Relaxed point defects in AlMg2P3Li2 (Imm2)

Each is one defect in a periodic cell, named by the atoms that it adds and removes. Nearby atoms may have rearranged, and its site needn't be the most stable one. Unless it was free, the lattice is the bulk crystal's, which may come from another functional.

One interstitial H atom (Al8HLi16Mg16P24, charge +1), loosely relaxed in r2SCAN:
65
Lattice="8.1342 0 -5.9778 -8.1342 0 -5.9778 0 12.2782 0" pbc="T T T"
P -2.05 4.113 -10.389
P 2.023 4.122 -10.393
P -2.047 8.148 -10.412
P 2.021 8.15 -10.411
Mg -2.191 1.824 -9.078
Mg 2.157 1.849 -9.072
Al -2.064 6.143 -9.111
Al 2.038 6.147 -9.109
Li -0.013 3.984 -8.963
Li -0.014 8.296 -9.018
Mg -2.067 10.414 -9.008
Mg 2.04 10.413 -9.006
P -0.013 6.167 -7.765
P -0.026 1.672 -7.653
P -4.081 6.143 -7.737
P 4.056 6.143 -7.736
P -4.083 2.033 -7.402
P 4.054 2.035 -7.403
P -4.085 10.257 -7.435
P -0.014 10.285 -7.444
P 4.056 10.254 -7.437
H -0.127 2.928 -6.89
Al 4.056 12.268 -6.153
Al -4.091 12.269 -6.146
Li -6.126 2.141 -6.01
Li -2.008 2.141 -6.024
Li 1.967 2.145 -6.037
Li 6.096 2.138 -6.01
Mg -4.082 4.294 -5.985
Mg 4.057 4.292 -5.984
Mg 8.118 4.277 -5.979
Mg -4.085 7.999 -6.001
Mg 4.058 7.998 -6
Mg -0.012 8.097 -6.042
Li -6.115 10.122 -6.018
Li -2.081 10.137 -6.019
Li 2.052 10.137 -6.018
Li 6.087 10.116 -6.022
Al -0.019 12.168 -6.006
Mg -0.009 4.88 -5.655
P -6.111 12.26 -4.782
P 2.034 12.277 -4.75
P 6.075 12.252 -4.793
P -2.069 12.275 -4.746
P -2.034 8.129 -4.45
P -2.044 4.108 -4.415
P 2.02 4.108 -4.414
P 2.009 8.13 -4.449
Al -2.051 6.138 -3.106
Al 2.026 6.137 -3.106
Mg -2.043 1.84 -2.99
Mg 2.017 1.839 -2.993
Li -4.07 4.024 -2.99
Li 4.046 4.021 -2.989
Li -4.075 8.273 -3.024
Li -0.012 8.259 -3.02
Li 4.049 8.274 -3.023
Mg -2.038 10.397 -3.014
Mg 2.011 10.4 -3.016
Li -0.012 3.952 -2.949
P -0.013 6.124 -1.761
P -0.013 2.004 -1.432
P -0.013 10.244 -1.449
Al -0.015 12.26 -0.159
Mg -0.012 7.987 -0.024

One interstitial H atom (Al8HLi16Mg16P24, charge -1), loosely relaxed in r2SCAN:
65
Lattice="8.1342 0 -5.9778 -8.1342 0 -5.9778 0 12.2782 0" pbc="T T T"
P -2.02 4.13 -10.39
P 2.032 4.095 -10.394
P -2.019 8.143 -10.39
P 2.034 8.181 -10.393
Al -2.011 6.136 -9.091
Al 2.033 6.137 -9.146
Mg -2.031 1.848 -8.988
Li 0.04 3.962 -8.976
Li 4.027 3.969 -8.981
Li 0.04 8.312 -8.976
Li 4.028 8.308 -8.98
Mg -2.032 10.426 -8.988
Mg 2.039 1.596 -8.818
Mg 2.041 10.681 -8.818
H 2.092 12.268 -7.774
P -4.062 6.137 -7.735
P 0.016 6.138 -7.746
P 4.052 6.138 -7.749
P -4.066 2.02 -7.421
P -0.054 2.067 -7.379
P 4.125 2.086 -7.381
P -0.052 10.208 -7.38
P 4.125 10.19 -7.38
P -4.066 10.253 -7.419
Al 0.061 -0.001 -6.178
Al 3.964 12.277 -6.227
Al -4.062 12.276 -6.132
Li -6.102 2.14 -5.977
Li -2.053 2.141 -5.984
Li 2.033 2.141 -5.998
Li 6.116 2.141 -5.983
Mg -8.119 4.277 -5.983
Mg -4.085 4.277 -5.984
Mg -0.017 4.289 -5.986
Mg 4.087 4.295 -5.984
Mg -8.117 7.997 -5.983
Mg -4.084 7.997 -5.983
Mg -0.016 7.985 -5.986
Mg 4.088 7.98 -5.984
Li -6.101 10.135 -5.977
Li -2.051 10.134 -5.984
Li 2.034 10.133 -5.996
Li 6.117 10.134 -5.983
P -6.104 12.277 -4.831
P -2.032 12.276 -4.761
P 6.078 12.276 -4.776
P 2.029 12.277 -4.733
P -2.046 4.133 -4.417
P 2.034 4.128 -4.419
P -2.044 8.143 -4.417
P 2.035 8.147 -4.418
Al -2.054 6.138 -3.115
Al 2.034 6.137 -3.118
Mg -2.034 1.859 -3.007
Mg 2.033 1.854 -2.995
Li -0.009 3.999 -3.006
Li 4.078 3.997 -3.005
Li -0.009 8.277 -3.005
Li 4.078 8.277 -3.004
Mg -2.034 10.417 -3.006
Mg 2.035 10.421 -2.994
P -0.005 6.138 -1.758
P -0.001 2.022 -1.441
P 0 10.253 -1.441
Al -0.014 -0.001 -0.152
